Relaxed point defects in LaRh4B4 (P42/n)

Each is one defect in a periodic cell, named by the atoms that it adds and removes. Nearby atoms may have rearranged, and its site needn't be the most stable one. Unless it was free, the lattice is the bulk crystal's, which may come from another functional.

One interstitial H atom (B16HLa4Rh16), relaxed in r2SCAN with the lattice free:
37
Lattice="-0.008 -0.0011 7.9902 7.5737 -0.0087 19.9678 -0.026 7.6333 19.9743" pbc="T T T"
La 1.861 1.916 13.081
B 4.457 0.284 13.399
B 0.647 4.125 14.545
Rh 4.487 1.076 15.401
Rh 0.693 4.879 16.532
La 1.872 1.893 16.983
B 4.488 0.212 17.36
B 0.656 4.107 18.533
H 3.223 2.069 19.159
Rh 4.498 1.022 19.372
B 4.101 3.194 19.378
Rh 0.702 4.882 20.522
B 0.256 6.958 20.539
Rh 6.515 0.71 21.392
Rh 4.83 3.107 21.396
Rh 2.719 4.56 22.522
Rh 1.033 6.914 22.525
B 7.306 0.668 23.38
B 4.018 3.13 23.375
B 3.472 4.495 24.518
B 0.271 6.959 24.531
Rh 6.508 0.704 25.365
Rh 4.843 3.141 25.352
Rh 2.709 4.56 26.506
Rh 1.019 6.925 26.53
B 7.247 0.666 27.373
Rh 6.845 2.755 27.37
B 3.484 4.493 28.519
Rh 3.049 6.562 28.504
B 6.903 3.501 29.365
B 3.128 7.214 30.512
La 5.678 5.688 30.949
Rh 6.881 2.735 31.37
Rh 3.038 6.567 32.525
B 6.893 3.544 33.356
B 3.087 7.351 34.515
La 5.661 5.736 34.937
